Relaxed structures from a DFT study of La on Zr's site in a stack of orthorhombic Hf0.5Zr0.5O2 between W(001) electrodes with 6.0 more O per nm²

They can include metastable forms and reference structures, such as a clean host or a free molecule. Learned potentials proposed many of the starting structures, and made any amorphous part.

A periodic cell (Hf30LaO136W78Zr29), relaxed in r2SCAN:
274
Lattice="11.3919 0 0 0.3881 11.6729 0 0.3466 0.543 26.3883" pbc="T T T"
W 9.295 4.949 0.005
W 6.718 6.881 0.038
W 11.181 7.59 0.012
W 4.093 8.73 0.049
W 8.514 9.458 0.043
W 1.558 10.394 0.007
W 9.944 0.397 0.132
W 2.986 1.508 0.113
W 0.444 3.192 0.083
W 2.302 5.92 0.085
W 7.05 4.579 1.542
W 7.745 0.078 1.594
W 0.751 0.935 1.587
W 5.2 1.986 1.574
W 9.579 2.692 1.602
W 2.64 3.742 1.588
W 11.424 5.406 1.608
W 4.478 6.471 1.578
W 8.919 7.208 1.579
W 1.91 8.201 1.556
W 6.305 9.142 1.557
W 10.709 9.867 1.575
W 3.767 10.954 1.587
W 6.689 6.84 3.145
W 9.955 0.511 3.209
W 3.001 1.468 3.199
W 7.4 2.336 3.178
W 0.411 3.206 3.205
W 4.844 4.163 3.152
W 9.232 4.999 3.169
W 2.255 5.939 3.178
W 11.085 7.702 3.175
W 4.117 8.66 3.165
W 8.525 9.512 3.169
W 1.54 10.421 3.176
W 5.955 11.352 3.167
W 4.468 6.386 4.638
W 0.791 0.994 4.724
W 5.216 1.898 4.733
W 9.599 2.773 4.736
W 2.629 3.687 4.675
W 7.033 4.566 4.697
W 11.429 5.469 4.718
W 8.872 7.27 4.69
W 1.903 8.18 4.665
W 6.319 9.083 4.687
W 10.73 9.976 4.7
W 3.766 10.887 4.678
W 8.15 11.765 4.759
W 6.638 6.803 6.248
W 9.934 0.611 6.33
W 3.037 1.399 6.334
W 7.382 2.331 6.345
W 4.822 4.15 6.299
W 9.214 5.011 6.283
W 2.244 5.928 6.279
W 11.071 7.734 6.274
W 4.092 8.614 6.291
W 8.575 9.546 6.31
W 1.593 10.423 6.29
W 5.962 11.258 6.318
W 0.431 3.272 6.356
W 4.419 6.411 7.637
W 2.657 3.683 7.679
W 3.778 10.781 7.742
W 0.756 0.976 7.804
W 8.743 7.213 7.793
W 1.742 8.047 7.775
W 6.393 9.026 7.786
W 10.809 10.101 7.762
W 5.355 1.85 7.903
W 9.662 2.927 7.945
W 7.107 4.619 7.88
W 11.288 5.713 7.934
W 8.137 11.532 8.107
O 6.162 0.73 9.293
O 8.363 3.859 9.336
O 9.843 6.39 9.287
O 11.789 11.411 9.313
O 10.565 9.063 9.446
O 8.856 1.051 9.514
O 1.668 1.744 9.491
O 2.727 4.237 9.506
O 4.187 6.68 9.533
O 7.717 7.835 9.476
O 5.468 9.237 9.505
O 6.31 5.216 9.725
O 3.345 10.635 9.667
O 4.849 2.841 9.816
O 10.652 2.992 9.82
O 1.761 8.204 9.774
O 0.609 5.556 9.898
O 8.209 10.486 9.929
Zr 3.667 8.505 10.449
Zr 8.101 5.898 10.457
Zr 10.152 10.826 10.529
Zr 1.045 3.667 10.602
Zr 4.418 4.872 10.581
Zr 11.321 7.428 10.559
Zr 2.106 11.837 10.767
Zr 8.895 2.473 10.92
Zr 7.002 9.172 10.944
Zr 5.22 1.312 11.053
O 7.058 1.931 11.82
O 6.202 11.127 11.842
O 8.24 4.347 11.925
O 9.786 6.5 11.868
O 3.683 6.701 11.89
O 10.618 9.054 11.912
O 0.55 11.206 11.885
O 1.26 1.936 12.006
O 2.873 4.137 11.956
O 5.164 8.793 11.965
O 3.41 0.527 12.059
O 7.287 7.28 12.079
O 9.209 0.429 12.213
O 2.758 9.688 12.158
O 5.584 5.058 12.385
O 1.105 7.385 12.388
O 10.104 2.769 12.549
O 0.475 4.686 12.452
O 8.181 9.724 12.559
O 4.861 2.498 12.722
Hf 2.151 5.791 13.129
Hf 5.363 6.997 13.144
Hf 4.528 10.43 13.147
Hf 7.784 11.722 13.143
Hf 9.97 4.739 13.2
Hf 9.168 8.038 13.19
Hf 0.936 9.357 13.156
Hf 11.094 1.113 13.259
Hf 2.903 2.449 13.278
Hf 6.617 3.524 13.253
O 7.226 1.773 14.383
O 3.683 6.561 14.439
O 10.666 8.727 14.411
O 5.19 8.752 14.42
O 0.854 11.11 14.36
O 5.942 11.335 14.361
O 1.188 1.945 14.531
O 2.783 4.084 14.516
O 8.155 4.26 14.463
O 9.651 6.375 14.453
O 9.913 1.249 14.903
O 1.044 5.81 14.94
O 6.128 6.125 14.894
O 7.926 8.152 14.92
O 1.678 8.46 14.924
O 3.426 10.49 14.894
O 8.267 10.906 14.893
O 3.622 1.474 14.994
O 10.592 3.88 15.04
O 5.543 3.522 15.081
Zr 5.548 1.454 15.711
Zr 8.884 2.73 15.742
Zr 6.788 9.704 15.671
Zr 1.967 0.341 15.786
Zr 1.07 3.805 15.809
Zr 4.406 5.041 15.787
Zr 7.977 6.128 15.752
Zr 11.389 7.282 15.797
Zr 3.512 8.444 15.757
La 10.295 10.717 15.826
O 7.375 1.918 16.991
O 8.247 4.451 17.03
O 9.792 6.575 17.011
O 3.844 6.79 17.038
O 5.34 8.955 17.021
O 6.205 11.431 16.971
O 1.388 2.144 17.093
O 2.919 4.297 17.103
O 10.796 8.918 17.148
O 0.907 11.324 17.103
O 8.151 9.776 17.397
O 4.95 2.432 17.539
O 10.106 2.768 17.516
O 0.468 4.84 17.546
O 5.633 5.093 17.525
O 7.375 7.149 17.519
O 1.268 7.382 17.492
O 2.908 9.488 17.478
O 3.186 0.413 17.552
O 9.824 11.881 17.835
Hf 3.072 2.416 18.342
Hf 6.666 3.496 18.259
Hf 9.949 4.752 18.28
Hf 5.496 7.088 18.319
Hf 9.105 8.157 18.278
Hf 1.045 9.427 18.306
Hf 4.626 10.501 18.273
Hf 7.887 11.749 18.283
Hf 11.17 1.208 18.353
Hf 2.198 5.826 18.372
O 6.143 11.231 19.533
O 7.309 1.762 19.561
O 8.19 4.253 19.563
O 9.7 6.436 19.564
O 3.721 6.537 19.63
O 5.201 8.748 19.576
O 10.598 8.941 19.603
O 0.761 11.082 19.577
O 1.296 1.897 19.667
O 2.76 4.045 19.688
O 5.503 3.513 19.989
O 10.661 3.838 20.022
O 7.935 8.192 20.025
O 1.689 8.453 19.999
O 3.46 10.486 20.032
O 3.747 1.435 20.072
O 1.038 5.838 20.115
O 6.15 6.145 20.065
O 8.543 10.834 20.058
O 10.088 1.224 20.171
Zr 5.636 1.451 20.805
Zr 11.343 7.404 20.836
Zr 10.425 10.833 20.785
Zr 8.945 2.738 20.854
Zr 4.458 4.97 20.909
Zr 7.999 6.172 20.854
Zr 3.525 8.485 20.869
Zr 6.893 9.713 20.888
Zr 2.446 12.011 20.861
Zr 1.063 3.805 20.973
O 0.865 11.26 22.081
O 6.257 11.499 22.113
O 7.452 1.981 22.206
O 8.282 4.501 22.15
O 9.848 6.671 22.159
O 3.791 6.839 22.245
O 5.339 9.009 22.156
O 10.71 9.209 22.151
O 1.441 2.116 22.305
O 2.945 4.325 22.34
O 5.017 2.587 22.423
O 10.3 2.927 22.468
O 5.753 5.167 22.517
O 1.23 7.606 22.477
O 9.843 11.966 22.53
O 0.512 5.008 22.644
O 7.402 7.291 22.572
O 2.889 9.563 22.562
O 8.149 9.843 22.575
O 3.655 12.114 22.605
Hf 11.117 1.194 23.23
Hf 2.159 6.06 23.349
Hf 0.983 9.58 23.336
Hf 3.27 2.388 23.392
Hf 6.678 3.547 23.393
Hf 9.969 4.836 23.363
Hf 5.558 7.103 23.368
Hf 9.154 8.24 23.441
Hf 4.634 10.5 23.442
Hf 7.939 11.798 23.41
O 10.848 8.772 24.642
O 6.282 11.017 24.615
O 0.946 11.317 24.622
O 5.147 3.77 24.736
O 8.293 3.889 24.718
O 9.349 6.38 24.655
O 5.029 8.604 24.682
O 3.639 5.921 24.846
O 4.147 1.275 24.935
O 6.989 1.661 24.872
O 10.283 1.827 24.896
O 9.133 11.072 24.909
O 2.076 2.939 25.02
O 6.33 6.202 25.028
O 1.432 7.169 25.029
O 11.024 4.529 25.102
O 7.977 8.628 25.09
O 3.266 10.288 25.07
W 5.186 4.849 26.292
W 6.261 12.036 26.296
W 7.76 2.89 26.375

A periodic cell (Hf30LaO136W78Zr29), relaxed in HSE06:
274
Lattice="11.3919 0 0 0.3881 11.6729 0 0.3466 0.543 26.3883" pbc="T T T"
W 9.286 4.934 0.005
W 6.708 6.876 0.049
W 11.165 7.592 0.015
W 8.505 9.449 0.037
W 1.56 10.386 0.013
W 9.946 0.401 0.147
W 2.986 1.512 0.118
W 0.438 3.186 0.092
W 2.281 5.913 0.096
W 4.09 8.729 0.05
W 7.041 4.575 1.547
W 7.746 0.07 1.595
W 0.744 0.933 1.592
W 5.196 1.98 1.573
W 9.571 2.691 1.611
W 2.631 3.739 1.595
W 11.413 5.398 1.613
W 4.463 6.468 1.578
W 8.914 7.198 1.582
W 1.901 8.197 1.558
W 6.296 9.135 1.557
W 10.706 9.859 1.572
W 3.757 10.95 1.586
W 9.953 0.505 3.213
W 2.996 1.463 3.21
W 7.392 2.334 3.179
W 0.403 3.202 3.22
W 4.834 4.157 3.165
W 9.224 4.993 3.178
W 2.245 5.931 3.191
W 6.679 6.836 3.157
W 11.075 7.691 3.183
W 4.111 8.654 3.173
W 8.522 9.506 3.173
W 1.536 10.415 3.181
W 5.951 11.345 3.173
W 4.459 6.381 4.64
W 0.786 0.983 4.717
W 5.209 1.892 4.727
W 9.591 2.764 4.74
W 2.617 3.681 4.678
W 7.022 4.56 4.699
W 11.415 5.459 4.723
W 8.86 7.26 4.689
W 1.89 8.174 4.671
W 6.316 9.076 4.681
W 10.718 9.964 4.694
W 3.762 10.882 4.675
W 8.145 11.757 4.753
W 9.939 0.586 6.326
W 3.023 1.389 6.336
W 7.365 2.329 6.328
W 4.806 4.145 6.311
W 9.201 5.002 6.297
W 2.239 5.921 6.286
W 6.629 6.799 6.257
W 11.054 7.726 6.273
W 4.092 8.607 6.295
W 8.568 9.544 6.311
W 1.589 10.415 6.29
W 5.961 11.255 6.328
W 0.408 3.25 6.372
W 4.409 6.405 7.64
W 2.628 3.67 7.687
W 3.78 10.791 7.744
W 0.75 0.952 7.8
W 8.74 7.197 7.795
W 1.695 8.007 7.801
W 6.364 9.03 7.772
W 10.814 10.091 7.775
W 5.385 1.806 7.91
W 7.104 4.624 7.889
W 9.598 2.836 7.959
W 11.293 5.746 7.959
W 8.254 11.616 8.113
O 6.241 0.814 9.316
O 8.311 3.822 9.343
O 9.851 6.401 9.291
O 11.787 11.4 9.303
O 8.909 1.091 9.496
O 1.617 1.74 9.492
O 2.71 4.219 9.507
O 4.179 6.665 9.536
O 7.722 7.843 9.468
O 10.576 9.066 9.463
O 5.472 9.25 9.493
O 3.325 10.641 9.645
O 6.313 5.236 9.726
O 4.827 2.845 9.839
O 10.623 3.055 9.802
O 1.767 8.202 9.784
O 0.61 5.565 9.915
O 8.212 10.508 9.888
Zr 8.095 5.909 10.45
Zr 3.676 8.492 10.44
Zr 10.159 10.819 10.52
Zr 1.028 3.676 10.6
Zr 4.417 4.856 10.567
Zr 11.328 7.431 10.568
Zr 2.116 11.851 10.766
Zr 8.896 2.5 10.939
Zr 7.016 9.19 10.921
Zr 5.244 1.336 11.061
O 7.07 1.96 11.835
O 6.219 11.149 11.846
O 8.26 4.363 11.926
O 9.787 6.522 11.869
O 3.695 6.725 11.892
O 5.181 8.809 11.942
O 10.647 9.066 11.917
O 0.564 11.228 11.876
O 3.426 0.534 12.027
O 1.276 1.947 12.003
O 2.876 4.157 11.954
O 7.291 7.299 12.053
O 2.772 9.692 12.146
O 9.209 0.458 12.175
O 0.482 4.697 12.445
O 5.587 5.062 12.361
O 1.111 7.392 12.387
O 10.128 2.785 12.527
O 8.212 9.738 12.503
O 4.865 2.506 12.714
Hf 2.157 5.802 13.132
Hf 5.374 7.004 13.133
Hf 4.54 10.436 13.14
Hf 7.799 11.729 13.146
Hf 9.983 4.75 13.206
Hf 9.174 8.054 13.188
Hf 0.954 9.361 13.159
Hf 11.101 1.124 13.256
Hf 2.91 2.463 13.276
Hf 6.61 3.542 13.272
O 7.205 1.77 14.393
O 3.7 6.556 14.442
O 10.676 8.727 14.418
O 5.183 8.756 14.411
O 0.846 11.121 14.359
O 5.962 11.318 14.37
O 1.2 1.942 14.531
O 2.775 4.09 14.52
O 8.172 4.247 14.47
O 9.642 6.382 14.454
O 9.887 1.251 14.877
O 1.032 5.812 14.94
O 6.145 6.1 14.87
O 7.906 8.147 14.896
O 1.692 8.45 14.921
O 3.417 10.493 14.879
O 8.294 10.863 14.861
O 3.632 1.461 14.977
O 10.605 3.867 15.036
O 5.524 3.521 15.079
Zr 5.546 1.459 15.717
Zr 7.983 6.135 15.749
Zr 6.801 9.708 15.67
Zr 1.976 0.346 15.782
Zr 8.896 2.735 15.753
Zr 1.074 3.813 15.813
Zr 4.411 5.05 15.79
Zr 11.399 7.292 15.802
Zr 3.522 8.453 15.753
La 10.309 10.726 15.829
O 7.376 1.936 16.99
O 8.258 4.46 17.029
O 9.798 6.585 17.008
O 3.859 6.8 17.032
O 5.343 8.969 17.009
O 6.226 11.438 16.965
O 1.399 2.15 17.09
O 2.922 4.31 17.1
O 10.807 8.926 17.149
O 0.918 11.336 17.101
O 8.162 9.78 17.379
O 3.199 0.418 17.531
O 4.953 2.438 17.532
O 10.115 2.774 17.505
O 0.473 4.842 17.54
O 5.641 5.099 17.511
O 7.378 7.159 17.498
O 1.272 7.384 17.485
O 2.912 9.492 17.465
O 9.824 11.898 17.81
Hf 3.078 2.416 18.345
Hf 6.668 3.501 18.264
Hf 9.955 4.753 18.286
Hf 5.506 7.088 18.319
Hf 9.109 8.161 18.28
Hf 1.055 9.425 18.312
Hf 4.627 10.504 18.272
Hf 7.893 11.754 18.284
Hf 11.172 1.207 18.357
Hf 2.197 5.83 18.377
O 6.153 11.223 19.529
O 7.294 1.762 19.564
O 8.203 4.238 19.567
O 9.689 6.436 19.567
O 3.733 6.528 19.633
O 5.188 8.75 19.569
O 10.609 8.928 19.61
O 0.745 11.081 19.577
O 1.308 1.884 19.67
O 2.751 4.048 19.689
O 5.488 3.511 19.988
O 10.671 3.821 20.024
O 7.917 8.185 20.015
O 1.698 8.435 19.998
O 3.443 10.483 20.022
O 8.556 10.815 20.043
O 3.754 1.42 20.069
O 1.025 5.835 20.114
O 6.163 6.129 20.055
O 10.071 1.217 20.165
Zr 5.634 1.455 20.811
Zr 11.348 7.403 20.846
Zr 10.426 10.83 20.791
Zr 8.952 2.735 20.86
Zr 4.463 4.974 20.909
Zr 8.003 6.175 20.859
Zr 3.529 8.487 20.869
Zr 6.898 9.717 20.881
Zr 2.452 12.009 20.867
Zr 1.069 3.807 20.974
O 8.291 4.501 22.147
O 5.34 9.007 22.144
O 0.864 11.264 22.076
O 6.264 11.495 22.094
O 7.452 1.981 22.2
O 9.85 6.674 22.158
O 3.793 6.842 22.25
O 10.714 9.209 22.151
O 1.438 2.115 22.302
O 2.947 4.326 22.331
O 5.018 2.583 22.429
O 10.294 2.916 22.472
O 5.754 5.171 22.508
O 1.227 7.602 22.481
O 2.886 9.564 22.545
O 9.844 11.951 22.529
O 0.517 5.001 22.64
O 7.408 7.282 22.567
O 8.141 9.833 22.557
O 3.654 12.115 22.604
Hf 11.113 1.18 23.24
Hf 0.982 9.579 23.336
Hf 3.262 2.385 23.395
Hf 6.682 3.551 23.391
Hf 9.977 4.829 23.368
Hf 2.16 6.058 23.357
Hf 5.566 7.107 23.37
Hf 4.623 10.485 23.444
Hf 7.928 11.789 23.405
Hf 9.15 8.238 23.451
O 10.854 8.767 24.644
O 6.257 11.038 24.604
O 0.954 11.308 24.618
O 8.291 3.886 24.729
O 9.37 6.368 24.662
O 5.013 8.613 24.674
O 5.194 3.789 24.751
O 4.148 1.303 24.947
O 6.995 1.651 24.883
O 10.235 1.778 24.9
O 3.611 5.895 24.87
O 9.09 11.011 24.888
O 2.077 2.935 25.03
O 6.313 6.219 25.04
O 1.427 7.161 25.042
O 11.02 4.509 25.11
O 7.964 8.601 25.094
O 3.259 10.281 25.077
W 5.181 4.846 26.307
W 6.266 12.043 26.289
W 7.762 2.882 26.374
